Relaxed structures: amorphous Co38B35Fe27

A learned potential made each cell by melting and quenching, and DFT then relaxed it at 0 K.

A cell of the glass, with its volume free (B35Co37Fe27), relaxed in r2SCAN:
99
Lattice="9.6412 0 0 0 9.6412 0 0 0 9.6412" pbc="T T T"
Fe 6.788 0.521 0.022
Co 1.186 1.237 0.243
Co 4.881 2.074 0.22
Fe 7.087 3.372 0.346
Fe 3.435 4.31 0.707
B 5.493 4.882 0.672
Co 6.196 7.66 0.744
B 7.991 6.882 0.788
B 1.68 3.18 1.232
B 1.053 4.873 1.184
B 4.125 7.741 1.247
Co 8.571 8.747 1.195
Fe 8.588 1.705 1.279
Co 2.512 9.093 1.304
B 8.678 4.379 1.42
Co 2.295 6.572 1.461
Fe 4.851 0.099 1.746
B 6.244 1.896 1.713
Co 3.103 1.916 1.797
B 0.491 0.221 1.933
Co 7.04 5.38 1.851
B 0.79 8.127 1.95
Co 9.465 6.265 2.092
B 1.023 1.853 2.212
Co 5.173 3.547 2.337
Fe 4.601 5.919 2.283
Co 7.067 0.362 2.633
B 5.486 7.849 2.581
Co 0.25 3.659 2.735
Co 2.673 4.159 2.936
Fe 7.507 7.558 2.948
Fe 7.525 3.122 3.059
B 3.262 0.343 3.223
B 9.029 9.051 3.186
B 1.442 7.181 3.267
B 2.765 6.085 3.376
Fe 3.605 7.935 3.371
Co 4.803 1.532 3.644
B 6.077 4.837 3.641
Co 9.282 1.333 3.668
Co 1.456 9.162 3.653
Fe 2.04 1.918 4.077
B 3.895 3.177 4.245
Co 8.094 5.384 4.169
Co 5.57 9.03 4.235
B 6.82 1.427 4.294
Fe 1.007 5.365 4.324
Co 5.794 6.697 4.402
Co 9.495 7.492 4.568
Fe 3.924 5.287 4.821
Co 7.874 9.351 4.874
Co 5.899 3.215 4.953
B 2.39 3.775 5.031
B 7.597 7.284 5.079
Fe 2.228 7.309 5.254
B 6.396 5.117 5.409
B 0.344 1.744 5.48
Fe 3.359 9.559 5.528
B 4.378 7.559 5.553
Co 8.053 2.089 5.71
Co 0.193 3.717 5.706
B 7.775 4.041 5.735
Co 0.673 9.46 5.916
Fe 5.707 0.861 5.965
Fe 2.245 2.07 6.372
Co 6.317 8.084 6.407
B 8.605 8.164 6.41
Co 4.146 3.456 6.482
Co 2.097 4.999 6.57
Fe 8.154 5.983 6.699
Co 5.206 5.992 6.871
B 6.416 4.298 6.953
Fe 0.672 6.971 7.177
Fe 7.858 0.345 7.299
Co 3.21 7.264 7.363
Fe 0.26 1.742 7.629
B 0.462 4.582 7.626
Fe 4.153 1.185 7.727
Fe 6.38 2.239 7.732
Co 8.26 3.72 7.699
B 0.034 8.998 7.798
B 3.517 5.12 7.875
B 5.884 9.421 7.861
Fe 2.116 9.472 8.034
B 5.709 7.56 8.271
Fe 5.05 4.003 8.519
Fe 7.951 7.91 8.52
Fe 2.508 2.926 8.62
B 8.226 1.965 8.83
Co 6.75 5.707 8.85
Co 1.822 5.543 8.935
B 8.953 0.287 9.156
Fe 9.089 5.667 9.198
Co 4.409 8.927 9.172
Co 4.342 6.36 9.335
B 2.723 7.675 9.342
Co 0.707 7.843 9.483
B 3.178 0.915 9.636
Co 0.12 3.433 9.572

A cell of the glass, with its volume free (B35Co39Fe27), relaxed in r2SCAN:
101
Lattice="9.733 0 0 0 9.733 0 0 0 9.733" pbc="T T T"
Co 7.762 2.374 0.121
Fe 2.858 0.659 0.235
Fe 0.476 2.493 0.301
Fe 5.243 9.15 0.392
Fe 5.076 2.199 0.462
Co 8.884 6.788 0.645
B 6.762 0.681 0.748
B 1.772 4.197 0.744
B 1.595 8.856 0.765
B 1.046 5.876 1.002
B 2.388 2.445 1.212
Fe 4.974 6.559 1.187
B 9.458 8.774 1.158
Fe 3.835 4.008 1.426
B 7.251 6.147 1.539
B 6.694 2.184 1.699
Fe 6.298 4.296 1.655
Fe 9.004 4.364 1.659
Co 7.26 8.345 1.697
Fe 8.483 0.807 1.935
Fe 3.348 8.639 1.91
Fe 1.149 0.712 2.228
Co 1.043 7.587 2.181
Co 2.701 5.826 2.425
Co 5.869 0.605 2.622
Co 3.512 1.602 2.633
B 5.282 2.7 2.651
Co 1.527 3.52 2.652
B 0.681 5.479 2.79
B 9.605 2.424 2.887
B 4.624 5.272 2.883
B 5.49 8.39 2.964
B 9.306 8.816 2.995
Co 8.704 6.621 3.108
Co 7.663 2.731 3.223
B 7.658 4.901 3.189
B 4.242 7.176 3.166
Co 6.208 6.498 3.368
B 2.588 7.498 3.67
Fe 3.577 3.614 3.943
Co 7.407 8.729 4.03
Co 3.83 9.241 3.991
Fe 6.01 4.242 4.126
Co 9.405 4.194 4.192
Co 1.301 8.98 4.266
B 7.076 1.022 4.361
Fe 1.466 1.927 4.431
Fe 9.087 0.861 4.452
Co 5.333 1.977 4.601
Co 1.061 6.383 4.551
B 5.713 9.65 4.585
B 3.418 1.452 4.725
Co 3.866 5.893 4.673
B 9.273 8.021 4.675
Co 7.901 6.402 5.389
Fe 1.757 4.194 5.496
B 5.689 5.732 5.5
B 2.44 0.268 5.59
Co 7.613 2.699 5.55
Fe 5.682 7.783 5.58
B 9.646 2.71 5.809
Fe 3.026 7.854 5.787
Co 4.377 0.223 6.128
B 6.795 4.464 6.055
Co 4.735 4.017 6.213
Co 0.747 7.886 6.445
Co 8.268 8.813 6.355
Fe 0.673 0.75 6.548
Fe 6.606 0.626 6.639
B 5.059 2.092 6.597
Co 2.927 2.177 6.655
Fe 8.778 4.518 6.784
Co 3.848 6.04 7.114
Co 1.331 5.734 7.191
B 2.898 4.231 7.44
Co 6.302 5.889 7.378
B 6.887 7.862 7.379
Co 0.876 3.147 7.552
Co 8.532 1.505 7.683
B 2.447 7.331 7.701
Co 2.502 9.406 7.672
Fe 6.574 3.128 7.795
Fe 8.675 6.806 7.842
Fe 4.878 8.319 7.818
B 9.586 8.977 7.814
B 4.387 3.074 7.916
Co 4.51 1.064 8.283
B 1.748 1.5 8.302
B 8.818 3.402 8.567
B 6.547 1.06 8.781
B 4.698 6.498 8.847
Co 2.841 2.995 9.081
Co 4.983 4.566 9.109
Co 0.268 4.924 9.127
Fe 0.909 7.528 9.053
Fe 7.911 9.115 9.1
Fe 7.528 4.926 9.325
Co 2.708 5.577 9.319
Co 0.459 0.264 9.352
Co 6.579 7.154 9.367
Co 3.246 7.866 9.518

A cell of the glass, with its volume free (B35Co37Fe27), relaxed in r2SCAN:
99
Lattice="9.6348 0 0 0 9.6348 0 0 0 9.6348" pbc="T T T"
Fe 0.601 0.862 0.119
Fe 4.408 0.874 0.132
Co 4.06 4.568 0.286
B 4.579 8.464 0.42
B 6.932 7.978 0.477
Co 5.944 2.763 0.74
Co 1.695 3.429 0.692
Co 8.411 2.23 0.832
B 1.258 7.455 0.809
B 2.44 1.403 1.084
Co 7.476 6.186 1.073
Co 9.079 8.066 1.102
Fe 6.496 0.226 1.16
Co 3.225 7.149 1.246
B 5.784 4.928 1.449
B 8.765 0.42 1.626
B 2.514 5.102 1.551
B 9.611 3.618 1.748
Fe 0.253 5.631 1.869
Co 3.789 2.795 2.017
Fe 7.59 4.037 2.041
B 5.398 1.546 2.202
Fe 5.539 7.557 2.247
Co 1.492 9.267 2.156
Fe 3.958 9.606 2.222
Co 0.568 1.906 2.519
B 5.585 3.484 2.743
Co 4.193 5.31 2.661
B 8.414 6.89 2.689
Co 7.709 8.756 2.881
Fe 1.956 6.543 3.117
Fe 7.527 1.687 3.151
B 5.945 0.087 3.254
B 9.321 0.243 3.311
Co 1.921 4.039 3.266
B 3.664 7.696 3.255
Co 6.847 5.867 3.499
Fe 2.641 1.728 3.706
Co 0.224 7.896 3.682
B 2.686 9.127 3.827
Fe 9.175 3.893 3.89
B 9.201 5.997 4.031
Co 5.06 1.78 4.092
B 6.35 7.97 4.111
B 9.319 1.706 4.403
Co 6.8 3.599 4.387
B 3.02 5.501 4.53
B 8.025 7.39 4.502
Co 4.613 8.993 4.636
Fe 4.535 4.065 4.669
Co 4.801 6.628 4.712
Co 1.077 0.253 4.804
B 6.258 0.636 5.133
Fe 8.252 9.628 5.14
Fe 2.51 7.636 5.235
B 6.117 5.342 5.35
Co 1.071 5.442 5.318
B 3.022 0.328 5.42
B 2.605 4.027 5.427
Co 1.049 2.78 5.509
Co 8.067 5.582 5.741
B 5.664 2.213 5.979
Co 3.5 2.317 6.023
Fe 8.194 2.556 5.958
Co 9.569 7.639 6.075
Fe 6.71 8.084 6.082
B 9.474 4.171 6.27
B 1.878 1.25 6.421
B 4.521 7.766 6.384
Co 3.339 5.727 6.551
Co 6.308 3.986 6.723
Fe 4.5 0.277 7.001
Fe 6.964 0.803 7.036
B 1.686 6.895 7.085
Co 2.134 9.035 7.12
Co 0.028 0.775 7.213
Co 5.683 6.299 7.162
B 8.36 8.812 7.205
B 8.178 4.33 7.502
Co 0.206 5.662 7.594
Fe 2.677 3.842 7.776
Fe 0.352 3.023 8.033
B 4.636 4.815 7.975
Co 4.945 2.596 8.072
Co 3.602 7.427 8.174
Fe 7.818 6.913 8.263
Fe 2.469 1.521 8.385
Co 7.623 2.509 8.397
Co 0.432 8.068 8.452
Co 5.88 8.672 8.499
B 6.216 1.119 8.915
Fe 6.573 4.596 9.023
Fe 8.101 9.605 9.097
Fe 1.919 5.839 9.184
Co 8.943 4.49 9.544
B 3.513 2.703 9.63
B 9.505 6.449 9.588
Fe 5.337 6.546 9.595
Fe 2.502 9.026 9.557

A cell of the glass, with its volume free (B35Co39Fe27), relaxed in r2SCAN:
101
Lattice="9.7544 0 0 0 9.7544 0 0 0 9.7544" pbc="T T T"
Fe 0.121 3.139 0.168
B 2.238 2.436 0.259
Co 6.145 3.528 0.342
B 3.453 6.005 0.292
Co 2.093 4.492 0.468
B 5.081 5.265 0.705
Fe 3.013 0.57 0.812
Co 9.573 5.504 0.799
Co 7.926 2.058 0.89
Fe 7.112 6.025 0.946
B 1.418 8.663 0.853
Fe 0.552 0.862 0.972
B 4.537 8.79 1.002
Fe 5.628 1.066 1.242
Fe 4.037 3.045 1.349
Fe 6.519 8.417 1.445
Co 1.895 6.705 1.606
Fe 9.138 7.746 1.55
B 3.476 5.022 1.844
B 2.961 8.469 1.845
Fe 4.514 6.921 1.92
Fe 8.377 0.165 2.244
Fe 8.017 4.093 2.177
Fe 2.016 2.294 2.406
B 5.938 2.908 2.361
Fe 0.895 4.49 2.679
Co 5.602 4.892 2.741
B 6.53 6.842 2.77
Fe 1.319 9.418 2.825
Co 9.528 2.249 2.883
Co 4.452 9.31 2.943
B 6.398 0.046 2.999
B 5.183 1.467 3.206
B 2.573 5.727 3.178
Co 7.235 1.847 3.396
Fe 0.413 6.827 3.548
Co 3.303 3.893 3.715
Co 2.893 7.597 3.722
B 9.407 8.66 3.753
Co 7.488 8.345 3.903
B 1.224 1.267 4.157
Fe 3.322 1.255 4.342
B 9.668 5.084 4.414
Fe 7.63 5.855 4.406
Co 5.367 7.15 4.389
B 3.814 5.847 4.498
Co 5.331 2.965 4.597
Co 9.101 0.633 4.693
Co 8.51 3.579 4.679
Co 1.063 3.184 4.828
Co 5.704 0.289 4.923
B 5.381 5.079 4.875
B 4.014 8.848 4.903
Co 1.836 5.547 4.998
Fe 1.439 8.932 5.185
B 6.703 4.213 5.525
B 7.05 7.506 5.699
Fe 7.358 1.949 5.819
Co 9.095 7.919 5.793
B 7.419 9.329 5.894
Fe 3.152 7.32 6.044
Co 1.412 1.222 6.214
B 4.954 1.735 6.197
Co 3.247 2.713 6.192
Fe 3.85 4.897 6.35
B 1.053 6.925 6.339
Co 9.669 5.153 6.431
B 1.763 4.217 6.468
Co 3.66 0.184 6.607
Co 5.348 8.187 6.644
B 7.926 3.879 6.698
Co 6.253 5.902 6.812
Co 8.964 0.366 7.162
Co 9.739 2.895 7.23
Co 6.234 0.647 7.307
Fe 5.764 3.371 7.347
B 4.191 6.517 7.622
Co 7.441 8.153 7.646
Co 1.494 8.515 7.569
B 3.663 8.241 7.783
Co 2.068 6.028 8.021
Co 2.127 3.461 8.196
Co 9.41 6.741 8.238
Fe 7.742 2.342 8.253
Co 1.438 1.203 8.523
B 2.954 9.692 8.525
Fe 3.961 1.979 8.57
Fe 8.161 4.593 8.622
B 0.504 4.797 8.565
B 7.311 6.419 8.606
Co 4.181 4.708 8.71
B 6.158 5.122 8.87
B 9.241 1.247 8.989
Co 4.957 9.478 8.959
B 6.023 1.675 9.095
Co 5.365 7.03 9.142
Co 9.575 8.934 9.25
Fe 7.427 0.067 9.418
B 1.081 7.287 9.507
B 7.821 7.735 9.618
Fe 3.042 7.911 9.606
